Relaxed structures from a DFT study of these cases:
- a 2-atom Fe cluster on bare TiN(100)
- a single Fe adatom on bare TiN(100)
- a 3-atom Fe cluster on bare TiN(100)
- a 4-atom Fe cluster on bare TiN(100)
- a 5-atom Fe cluster on bare TiN(100)
- a 6-atom Fe cluster on bare TiN(100)

They can include metastable forms and reference structures, such as a clean host or a free molecule. Learned potentials proposed many of the starting structures, and made any amorphous part.

A slab (Fe5N52Ti52, net moment 12.4 μB), relaxed in RPBE with the first 52 atoms held:
109
Lattice="10.77 0 0 0 10.77 0 0 0 24.9" pbc="T T F"
N 0 0 2
Ti 2.071 0.414 2
N 4.142 0.828 2
Ti 6.214 1.243 2
N 8.285 1.657 2
Ti 10.356 2.071 2
N 1.657 2.485 2
Ti 3.728 2.9 2
N 5.799 3.314 2
Ti 7.87 3.728 2
N 9.942 4.142 2
Ti 1.243 4.556 2
N 3.314 4.971 2
Ti 5.385 5.385 2
N 7.456 5.799 2
Ti 9.527 6.214 2
N 0.828 6.628 2
Ti 2.9 7.042 2
N 4.971 7.456 2
Ti 7.042 7.87 2
N 9.113 8.285 2
Ti 0.414 8.699 2
N 2.485 9.113 2
Ti 4.556 9.527 2
N 6.628 9.942 2
Ti 8.699 10.356 2
Ti 0 0 4.112
N 2.071 0.414 4.112
Ti 4.142 0.828 4.112
N 6.214 1.243 4.112
Ti 8.285 1.657 4.112
N 10.356 2.071 4.112
Ti 1.657 2.485 4.112
N 3.728 2.9 4.112
Ti 5.799 3.314 4.112
N 7.87 3.728 4.112
Ti 9.942 4.142 4.112
N 1.243 4.556 4.112
Ti 3.314 4.971 4.112
N 5.385 5.385 4.112
Ti 7.456 5.799 4.112
N 9.527 6.214 4.112
Ti 0.828 6.628 4.112
N 2.9 7.042 4.112
Ti 4.971 7.456 4.112
N 7.042 7.87 4.112
Ti 9.113 8.285 4.112
N 0.414 8.699 4.112
Ti 2.485 9.113 4.112
N 4.556 9.527 4.112
Ti 6.628 9.942 4.112
N 8.699 10.356 4.112
N 10.768 -0.001 6.29
Ti 2.071 0.413 6.298
N 4.142 0.828 6.26
Ti 6.213 1.244 6.298
N 8.287 1.657 6.29
Ti 10.363 2.073 6.263
N 1.657 2.486 6.301
Ti 3.727 2.899 6.298
N 5.8 3.314 6.3
Ti 7.867 3.727 6.264
N 9.941 4.143 6.274
Ti 1.244 4.553 6.264
N 3.313 4.973 6.29
Ti 5.387 5.378 6.263
N 7.457 5.8 6.274
Ti 9.527 6.213 6.259
N 0.828 6.627 6.274
Ti 2.898 7.049 6.263
N 4.971 7.454 6.29
Ti 7.041 7.874 6.264
N 9.114 8.284 6.274
Ti 0.417 8.7 6.264
N 2.485 9.113 6.301
Ti 4.558 9.528 6.298
N 6.628 9.941 6.3
Ti 8.691 10.354 6.263
Ti 4.142 0.828 8.33
Ti 8.33 1.671 8.321
Ti 9.927 4.157 8.3
Ti 3.299 5.016 8.321
Ti 7.47 5.813 8.3
Ti 0.814 6.614 8.3
Ti 4.985 7.411 8.321
Ti 9.127 8.27 8.3
Ti 10.725 10.755 8.321
N 2.038 0.407 8.441
N 6.247 1.25 8.441
Ti 1.59 2.531 8.38
N 3.721 2.933 8.441
Ti 5.845 3.381 8.38
Ti 2.44 9.046 8.38
N 4.563 9.494 8.441
Ti 6.695 9.896 8.38
N 10.346 2.08 8.481
N 7.885 3.741 8.474
N 1.23 4.571 8.474
N 5.393 5.395 8.481
N 9.527 6.213 8.469
N 2.891 7.032 8.481
N 7.055 7.856 8.474
N 0.4 8.686 8.474
N 8.708 10.347 8.481
Fe 2.468 0.495 10.32
Fe 5.817 1.162 10.32
Fe 3.809 2.502 10.32
Fe 4.476 9.925 10.32
Fe 4.142 0.829 11.97

A slab (Fe6N52Ti52, net moment 17.3 μB), relaxed in r2SCAN+rVV10 with the first 52 atoms held:
110
Lattice="10.77 0 0 0 10.77 0 0 0 24.9" pbc="T T F"
N 0 0 2
Ti 2.071 0.414 2
N 4.142 0.828 2
Ti 6.214 1.243 2
N 8.285 1.657 2
Ti 10.356 2.071 2
N 1.657 2.485 2
Ti 3.728 2.9 2
N 5.799 3.314 2
Ti 7.87 3.728 2
N 9.942 4.142 2
Ti 1.243 4.556 2
N 3.314 4.971 2
Ti 5.385 5.385 2
N 7.456 5.799 2
Ti 9.527 6.214 2
N 0.828 6.628 2
Ti 2.9 7.042 2
N 4.971 7.456 2
Ti 7.042 7.87 2
N 9.113 8.285 2
Ti 0.414 8.699 2
N 2.485 9.113 2
Ti 4.556 9.527 2
N 6.628 9.942 2
Ti 8.699 10.356 2
Ti 0 0 4.112
N 2.071 0.414 4.112
Ti 4.142 0.828 4.112
N 6.214 1.243 4.112
Ti 8.285 1.657 4.112
N 10.356 2.071 4.112
Ti 1.657 2.485 4.112
N 3.728 2.9 4.112
Ti 5.799 3.314 4.112
N 7.87 3.728 4.112
Ti 9.942 4.142 4.112
N 1.243 4.556 4.112
Ti 3.314 4.971 4.112
N 5.385 5.385 4.112
Ti 7.456 5.799 4.112
N 9.527 6.214 4.112
Ti 0.828 6.628 4.112
N 2.9 7.042 4.112
Ti 4.971 7.456 4.112
N 7.042 7.87 4.112
Ti 9.113 8.285 4.112
N 0.414 8.699 4.112
Ti 2.485 9.113 4.112
N 4.556 9.527 4.112
Ti 6.628 9.942 4.112
N 8.699 10.356 4.112
N 10.767 0.002 6.205
Ti 2.076 0.421 6.223
Ti 6.224 1.243 6.213
Ti 3.727 2.903 6.22
N 5.802 3.317 6.237
Ti 7.875 3.72 6.223
N 9.943 4.139 6.25
Ti 1.243 4.556 6.215
Ti 5.38 5.393 6.224
N 7.454 5.796 6.237
Ti 9.529 6.21 6.22
Ti 7.031 7.871 6.213
Ti 0.409 8.692 6.223
N 2.488 9.111 6.204
N 4.152 0.835 6.252
N 8.29 1.658 6.272
Ti 10.36 2.069 6.26
N 1.659 2.491 6.267
N 3.313 4.974 6.25
N 0.826 6.622 6.267
Ti 2.896 7.044 6.26
N 4.966 7.455 6.272
N 9.103 8.278 6.252
Ti 4.562 9.53 6.255
N 6.628 9.942 6.267
Ti 8.694 10.354 6.256
Ti 5.804 3.332 8.238
Ti 7.451 5.781 8.238
N 2.091 0.426 8.263
Ti 4.182 0.903 8.311
Ti 8.253 1.698 8.328
Ti 1.684 2.537 8.321
Ti 9.929 4.17 8.252
Ti 3.326 4.943 8.252
Ti 0.801 6.576 8.321
Ti 5.003 7.415 8.328
Ti 9.073 8.21 8.311
N 0.395 8.687 8.263
Ti 2.484 9.118 8.264
N 4.575 9.546 8.331
Ti 6.628 9.941 8.292
N 8.68 10.337 8.332
Ti 0.001 10.765 8.264
N 6.218 1.267 8.371
N 10.364 2.094 8.429
N 3.74 2.915 8.395
N 7.868 3.732 8.397
N 1.243 4.557 8.402
N 5.387 5.381 8.397
N 9.516 6.198 8.395
N 2.892 7.019 8.428
N 7.037 7.846 8.371
Fe 2.053 0.038 10.158
Fe 0.432 9.074 10.158
Fe 4.226 9.616 10.234
Fe 9.029 10.267 10.234
Fe 10.574 1.327 10.286
Fe 2.681 7.786 10.286

A slab (Fe6N52Ti52, net moment 17.2 μB), relaxed in r2SCAN+rVV10 with the first 52 atoms held:
110
Lattice="10.77 0 0 0 10.77 0 0 0 24.9" pbc="T T F"
N 0 0 2
Ti 2.071 0.414 2
N 4.142 0.828 2
Ti 6.214 1.243 2
N 8.285 1.657 2
Ti 10.356 2.071 2
N 1.657 2.485 2
Ti 3.728 2.9 2
N 5.799 3.314 2
Ti 7.87 3.728 2
N 9.942 4.142 2
Ti 1.243 4.556 2
N 3.314 4.971 2
Ti 5.385 5.385 2
N 7.456 5.799 2
Ti 9.527 6.214 2
N 0.828 6.628 2
Ti 2.9 7.042 2
N 4.971 7.456 2
Ti 7.042 7.87 2
N 9.113 8.285 2
Ti 0.414 8.699 2
N 2.485 9.113 2
Ti 4.556 9.527 2
N 6.628 9.942 2
Ti 8.699 10.356 2
Ti 0 0 4.112
N 2.071 0.414 4.112
Ti 4.142 0.828 4.112
N 6.214 1.243 4.112
Ti 8.285 1.657 4.112
N 10.356 2.071 4.112
Ti 1.657 2.485 4.112
N 3.728 2.9 4.112
Ti 5.799 3.314 4.112
N 7.87 3.728 4.112
Ti 9.942 4.142 4.112
N 1.243 4.556 4.112
Ti 3.314 4.971 4.112
N 5.385 5.385 4.112
Ti 7.456 5.799 4.112
N 9.527 6.214 4.112
Ti 0.828 6.628 4.112
N 2.9 7.042 4.112
Ti 4.971 7.456 4.112
N 7.042 7.87 4.112
Ti 9.113 8.285 4.112
N 0.414 8.699 4.112
Ti 2.485 9.113 4.112
N 4.556 9.527 4.112
Ti 6.628 9.942 4.112
N 8.699 10.356 4.112
Ti 2.071 0.414 6.202
Ti 6.213 1.251 6.222
N 8.282 1.655 6.24
Ti 10.353 2.073 6.215
Ti 7.861 3.73 6.22
Ti 1.24 4.55 6.22
N 3.319 4.971 6.206
N 0.824 6.628 6.206
Ti 2.902 7.049 6.221
Ti 7.052 7.868 6.22
Ti 4.56 9.525 6.215
N 6.63 9.944 6.24
Ti 8.7 10.347 6.222
N 10.768 0 6.25
N 4.144 0.828 6.251
N 1.654 2.478 6.252
Ti 3.73 2.899 6.259
N 5.797 3.315 6.273
N 9.932 4.139 6.265
Ti 5.385 5.385 6.26
N 7.456 5.799 6.266
Ti 9.527 6.213 6.26
N 4.98 7.459 6.266
N 9.115 8.284 6.273
Ti 0.412 8.7 6.26
N 2.488 9.12 6.252
Ti 8.279 1.641 8.242
Ti 6.633 9.958 8.242
Ti 10.75 0.035 8.254
Ti 4.163 0.794 8.255
Ti 1.619 2.429 8.31
N 3.72 2.871 8.338
Ti 5.842 3.287 8.334
Ti 9.903 4.082 8.318
N 1.238 4.535 8.259
Ti 3.312 4.982 8.268
Ti 7.457 5.799 8.265
Ti 0.83 6.617 8.268
N 2.905 7.063 8.259
Ti 5.009 7.516 8.319
Ti 9.069 8.311 8.334
N 0.422 8.727 8.34
Ti 2.523 9.169 8.31
N 2.071 0.414 8.374
N 6.22 1.238 8.388
N 10.343 2.058 8.393
N 7.867 3.717 8.401
N 5.403 5.402 8.423
N 9.51 6.196 8.423
N 7.045 7.882 8.402
N 4.569 9.54 8.392
N 8.692 10.36 8.387
Fe 3.521 3.225 10.223
Fe 1.562 4.726 10.156
Fe 2.583 6.869 10.156
Fe 0.625 8.37 10.229
Fe 4.662 5.308 10.282
Fe 10.251 6.286 10.282

A slab (Fe6N52Ti52, net moment 16 μB), relaxed in r2SCAN+rVV10 with the first 52 atoms held:
110
Lattice="10.77 0 0 0 10.77 0 0 0 24.9" pbc="T T F"
N 0 0 2
Ti 2.071 0.414 2
N 4.142 0.828 2
Ti 6.214 1.243 2
N 8.285 1.657 2
Ti 10.356 2.071 2
N 1.657 2.485 2
Ti 3.728 2.9 2
N 5.799 3.314 2
Ti 7.87 3.728 2
N 9.942 4.142 2
Ti 1.243 4.556 2
N 3.314 4.971 2
Ti 5.385 5.385 2
N 7.456 5.799 2
Ti 9.527 6.214 2
N 0.828 6.628 2
Ti 2.9 7.042 2
N 4.971 7.456 2
Ti 7.042 7.87 2
N 9.113 8.285 2
Ti 0.414 8.699 2
N 2.485 9.113 2
Ti 4.556 9.527 2
N 6.628 9.942 2
Ti 8.699 10.356 2
Ti 0 0 4.112
N 2.071 0.414 4.112
Ti 4.142 0.828 4.112
N 6.214 1.243 4.112
Ti 8.285 1.657 4.112
N 10.356 2.071 4.112
Ti 1.657 2.485 4.112
N 3.728 2.9 4.112
Ti 5.799 3.314 4.112
N 7.87 3.728 4.112
Ti 9.942 4.142 4.112
N 1.243 4.556 4.112
Ti 3.314 4.971 4.112
N 5.385 5.385 4.112
Ti 7.456 5.799 4.112
N 9.527 6.214 4.112
Ti 0.828 6.628 4.112
N 2.9 7.042 4.112
Ti 4.971 7.456 4.112
N 7.042 7.87 4.112
Ti 9.113 8.285 4.112
N 0.414 8.699 4.112
Ti 2.485 9.113 4.112
N 4.556 9.527 4.112
Ti 6.628 9.942 4.112
N 8.699 10.356 4.112
N 0 0.001 6.223
Ti 6.221 1.243 6.215
Ti 3.726 2.887 6.219
N 5.797 3.312 6.238
Ti 7.872 3.721 6.221
N 9.942 4.146 6.249
Ti 1.245 4.556 6.207
N 3.316 4.972 6.236
Ti 5.384 5.38 6.212
N 7.456 5.795 6.234
Ti 9.533 6.222 6.22
Ti 2.893 7.055 6.215
N 4.971 7.454 6.236
Ti 7.045 7.869 6.212
Ti 4.543 9.529 6.215
N 6.624 9.94 6.248
Ti 2.073 0.41 6.253
N 4.145 0.826 6.263
N 8.285 1.658 6.269
Ti 10.356 2.07 6.264
N 1.659 2.489 6.255
N 0.831 6.629 6.262
N 9.111 8.284 6.254
Ti 0.421 8.7 6.254
N 2.49 9.111 6.264
Ti 8.703 10.357 6.261
Ti 5.782 3.324 8.238
Ti 9.928 4.194 8.25
Ti 3.334 4.983 8.231
Ti 7.44 5.779 8.232
Ti 4.988 7.438 8.23
Ti 6.586 9.925 8.246
N 2.092 0.406 8.298
Ti 4.179 0.833 8.3
Ti 8.219 1.703 8.33
Ti 1.696 2.574 8.309
Ti 0.853 6.596 8.297
Ti 9.046 8.212 8.309
N 0.43 8.684 8.299
Ti 0.012 10.762 8.267
N 6.205 1.249 8.395
N 10.358 2.111 8.365
N 3.737 2.917 8.377
N 7.858 3.739 8.387
N 1.252 4.575 8.39
N 5.385 5.38 8.382
N 9.511 6.206 8.385
N 2.927 7.017 8.354
N 7.026 7.854 8.382
Ti 2.554 9.069 8.403
N 4.583 9.51 8.361
N 8.667 10.34 8.365
Fe 1.907 0.483 10.176
Fe 10.48 1.634 10.209
Fe 0.289 8.828 10.179
Fe 9.153 10.41 10.211
Fe 2.379 9.187 11.152
Fe 0.349 10.545 11.752

A slab (Fe6N52Ti52, net moment 16.1 μB), relaxed in r2SCAN+rVV10 with the first 52 atoms held:
110
Lattice="10.77 0 0 0 10.77 0 0 0 24.9" pbc="T T F"
N 0 0 2
Ti 2.071 0.414 2
N 4.142 0.828 2
Ti 6.214 1.243 2
N 8.285 1.657 2
Ti 10.356 2.071 2
N 1.657 2.485 2
Ti 3.728 2.9 2
N 5.799 3.314 2
Ti 7.87 3.728 2
N 9.942 4.142 2
Ti 1.243 4.556 2
N 3.314 4.971 2
Ti 5.385 5.385 2
N 7.456 5.799 2
Ti 9.527 6.214 2
N 0.828 6.628 2
Ti 2.9 7.042 2
N 4.971 7.456 2
Ti 7.042 7.87 2
N 9.113 8.285 2
Ti 0.414 8.699 2
N 2.485 9.113 2
Ti 4.556 9.527 2
N 6.628 9.942 2
Ti 8.699 10.356 2
Ti 0 0 4.112
N 2.071 0.414 4.112
Ti 4.142 0.828 4.112
N 6.214 1.243 4.112
Ti 8.285 1.657 4.112
N 10.356 2.071 4.112
Ti 1.657 2.485 4.112
N 3.728 2.9 4.112
Ti 5.799 3.314 4.112
N 7.87 3.728 4.112
Ti 9.942 4.142 4.112
N 1.243 4.556 4.112
Ti 3.314 4.971 4.112
N 5.385 5.385 4.112
Ti 7.456 5.799 4.112
N 9.527 6.214 4.112
Ti 0.828 6.628 4.112
N 2.9 7.042 4.112
Ti 4.971 7.456 4.112
N 7.042 7.87 4.112
Ti 9.113 8.285 4.112
N 0.414 8.699 4.112
Ti 2.485 9.113 4.112
N 4.556 9.527 4.112
Ti 6.628 9.942 4.112
N 8.699 10.356 4.112
N 0 0 6.209
N 4.146 0.829 6.25
Ti 6.227 1.247 6.218
Ti 10.352 2.068 6.249
Ti 3.725 2.899 6.216
N 5.798 3.316 6.237
Ti 7.872 3.716 6.219
Ti 1.243 4.545 6.22
N 3.315 4.973 6.235
Ti 5.386 5.385 6.214
N 7.455 5.796 6.236
Ti 9.526 6.22 6.212
Ti 2.899 7.046 6.217
N 4.974 7.455 6.236
Ti 7.05 7.876 6.221
Ti 4.549 9.525 6.215
Ti 8.701 10.357 6.248
Ti 2.068 0.415 6.261
N 8.282 1.659 6.269
N 1.659 2.486 6.259
N 9.939 4.144 6.253
N 0.829 6.624 6.25
N 9.113 8.283 6.259
Ti 0.414 8.701 6.262
N 2.487 9.111 6.263
N 6.625 9.943 6.252
Ti -0.001 0.002 8.245
Ti 4.183 0.842 8.249
Ti 5.784 3.329 8.236
Ti 3.33 4.988 8.234
Ti 7.438 5.786 8.232
Ti 4.99 7.442 8.235
N 10.344 2.103 8.311
Ti 1.713 2.558 8.325
Ti 9.92 4.185 8.258
Ti 0.845 6.583 8.252
Ti 9.068 8.206 8.325
Ti 2.563 9.06 8.32
Ti 6.582 9.931 8.259
N 8.665 10.354 8.31
N 2.103 0.418 8.367
N 6.193 1.252 8.374
Ti 8.218 1.701 8.394
N 3.741 2.913 8.385
N 7.852 3.75 8.367
N 1.254 4.567 8.387
N 5.386 5.386 8.383
N 9.52 6.202 8.391
N 2.916 7.028 8.384
N 7.031 7.856 8.38
N 0.425 8.666 8.367
N 4.569 9.517 8.392
Fe 1.644 0.335 10.226
Fe 10.476 1.724 10.17
Fe 0.324 9.119 10.224
Fe 9.072 10.382 10.166
Fe 8.5 1.512 11.39
Fe 10.549 0.148 11.922

A slab (Fe6N52Ti52, net moment 15.8 μB), relaxed in RPBE with the first 52 atoms held:
110
Lattice="10.77 0 0 0 10.77 0 0 0 24.9" pbc="T T F"
N 0 0 2
Ti 2.071 0.414 2
N 4.142 0.828 2
Ti 6.214 1.243 2
N 8.285 1.657 2
Ti 10.356 2.071 2
N 1.657 2.485 2
Ti 3.728 2.9 2
N 5.799 3.314 2
Ti 7.87 3.728 2
N 9.942 4.142 2
Ti 1.243 4.556 2
N 3.314 4.971 2
Ti 5.385 5.385 2
N 7.456 5.799 2
Ti 9.527 6.214 2
N 0.828 6.628 2
Ti 2.9 7.042 2
N 4.971 7.456 2
Ti 7.042 7.87 2
N 9.113 8.285 2
Ti 0.414 8.699 2
N 2.485 9.113 2
Ti 4.556 9.527 2
N 6.628 9.942 2
Ti 8.699 10.356 2
Ti 0 0 4.112
N 2.071 0.414 4.112
Ti 4.142 0.828 4.112
N 6.214 1.243 4.112
Ti 8.285 1.657 4.112
N 10.356 2.071 4.112
Ti 1.657 2.485 4.112
N 3.728 2.9 4.112
Ti 5.799 3.314 4.112
N 7.87 3.728 4.112
Ti 9.942 4.142 4.112
N 1.243 4.556 4.112
Ti 3.314 4.971 4.112
N 5.385 5.385 4.112
Ti 7.456 5.799 4.112
N 9.527 6.214 4.112
Ti 0.828 6.628 4.112
N 2.9 7.042 4.112
Ti 4.971 7.456 4.112
N 7.042 7.87 4.112
Ti 9.113 8.285 4.112
N 0.414 8.699 4.112
Ti 2.485 9.113 4.112
N 4.556 9.527 4.112
Ti 6.628 9.942 4.112
N 8.699 10.356 4.112
N 10.767 0.004 6.249
N 2.488 9.109 6.249
Ti 2.077 0.418 6.263
N 4.151 0.836 6.291
Ti 6.224 1.246 6.255
N 8.289 1.659 6.307
Ti 10.359 2.071 6.297
N 1.659 2.49 6.307
Ti 3.726 2.904 6.267
N 5.801 3.318 6.272
Ti 7.876 3.724 6.268
N 9.943 4.139 6.287
Ti 1.243 4.556 6.261
N 3.312 4.974 6.287
Ti 5.38 5.389 6.268
N 7.454 5.795 6.272
Ti 9.53 6.209 6.267
N 0.827 6.623 6.307
Ti 2.896 7.041 6.297
N 4.966 7.454 6.307
Ti 7.032 7.867 6.255
N 9.105 8.277 6.291
Ti 0.409 8.695 6.263
Ti 4.562 9.529 6.293
N 6.628 9.942 6.302
Ti 8.694 10.354 6.293
Ti 0.003 0.011 8.334
Ti 5.803 3.332 8.302
Ti 9.932 4.166 8.319
Ti 3.323 4.946 8.319
Ti 7.452 5.782 8.302
Ti 2.482 9.103 8.334
Ti 6.628 9.942 8.346
N 2.093 0.428 8.357
Ti 4.185 0.902 8.366
Ti 8.253 1.701 8.378
Ti 1.681 2.536 8.377
Ti 0.804 6.577 8.378
Ti 5.003 7.412 8.379
Ti 9.07 8.211 8.366
N 0.392 8.684 8.357
N 4.58 9.541 8.417
N 8.676 10.342 8.417
N 6.221 1.266 8.465
N 3.741 2.916 8.486
N 7.867 3.734 8.482
N 1.243 4.556 8.495
N 5.388 5.379 8.483
N 9.515 6.197 8.486
N 7.035 7.848 8.465
N 10.362 2.096 8.551
N 2.893 7.017 8.55
Fe 2.056 0.022 10.242
Fe 0.43 9.091 10.242
Fe 4.241 9.604 10.306
Fe 9.014 10.277 10.306
Fe 10.579 1.272 10.43
Fe 2.678 7.836 10.427

A slab (Fe6N52Ti52, net moment 14.7 μB), relaxed in RPBE with the first 52 atoms held:
110
Lattice="10.77 0 0 0 10.77 0 0 0 24.9" pbc="T T F"
N 0 0 2
Ti 2.071 0.414 2
N 4.142 0.828 2
Ti 6.214 1.243 2
N 8.285 1.657 2
Ti 10.356 2.071 2
N 1.657 2.485 2
Ti 3.728 2.9 2
N 5.799 3.314 2
Ti 7.87 3.728 2
N 9.942 4.142 2
Ti 1.243 4.556 2
N 3.314 4.971 2
Ti 5.385 5.385 2
N 7.456 5.799 2
Ti 9.527 6.214 2
N 0.828 6.628 2
Ti 2.9 7.042 2
N 4.971 7.456 2
Ti 7.042 7.87 2
N 9.113 8.285 2
Ti 0.414 8.699 2
N 2.485 9.113 2
Ti 4.556 9.527 2
N 6.628 9.942 2
Ti 8.699 10.356 2
Ti 0 0 4.112
N 2.071 0.414 4.112
Ti 4.142 0.828 4.112
N 6.214 1.243 4.112
Ti 8.285 1.657 4.112
N 10.356 2.071 4.112
Ti 1.657 2.485 4.112
N 3.728 2.9 4.112
Ti 5.799 3.314 4.112
N 7.87 3.728 4.112
Ti 9.942 4.142 4.112
N 1.243 4.556 4.112
Ti 3.314 4.971 4.112
N 5.385 5.385 4.112
Ti 7.456 5.799 4.112
N 9.527 6.214 4.112
Ti 0.828 6.628 4.112
N 2.9 7.042 4.112
Ti 4.971 7.456 4.112
N 7.042 7.87 4.112
Ti 9.113 8.285 4.112
N 0.414 8.699 4.112
Ti 2.485 9.113 4.112
N 4.556 9.527 4.112
Ti 6.628 9.942 4.112
N 8.699 10.356 4.112
N -0.001 0.001 6.263
Ti 2.073 0.414 6.302
N 4.145 0.827 6.295
Ti 6.218 1.245 6.26
N 8.284 1.658 6.3
Ti 10.357 2.072 6.302
N 1.658 2.488 6.301
Ti 3.724 2.894 6.266
N 5.797 3.314 6.273
Ti 7.871 3.726 6.262
N 9.941 4.146 6.287
Ti 1.246 4.552 6.255
N 3.315 4.972 6.273
Ti 5.385 5.383 6.258
N 7.456 5.797 6.272
Ti 9.528 6.223 6.266
N 0.831 6.625 6.295
Ti 2.898 7.049 6.264
N 4.972 7.454 6.273
Ti 7.045 7.869 6.258
N 9.111 8.284 6.301
Ti 0.419 8.698 6.302
N 2.487 9.111 6.306
Ti 4.546 9.525 6.264
N 6.625 9.94 6.287
Ti 8.7 10.352 6.301
Ti 10.761 0.007 8.339
Ti 4.19 0.839 8.337
Ti 5.784 3.327 8.301
Ti 9.926 4.186 8.317
Ti 3.331 4.983 8.299
Ti 7.442 5.784 8.3
Ti 0.848 6.583 8.336
Ti 4.987 7.439 8.298
Ti 6.587 9.927 8.315
N 2.101 0.418 8.395
Ti 8.216 1.704 8.372
Ti 1.703 2.556 8.387
Ti 9.065 8.216 8.387
N 0.421 8.67 8.394
Ti 2.557 9.064 8.423
N 8.663 10.352 8.45
N 6.205 1.25 8.484
N 10.345 2.108 8.451
N 3.742 2.913 8.472
N 7.858 3.742 8.475
N 1.252 4.566 8.481
N 5.386 5.383 8.47
N 9.518 6.204 8.478
N 2.92 7.022 8.461
N 7.03 7.856 8.472
N 4.574 9.514 8.469
Fe 1.749 0.355 10.256
Fe 10.471 1.652 10.327
Fe 0.346 9.015 10.257
Fe 9.128 10.41 10.323
Fe 2.042 9.409 11.774
Fe 0.062 10.718 12.032
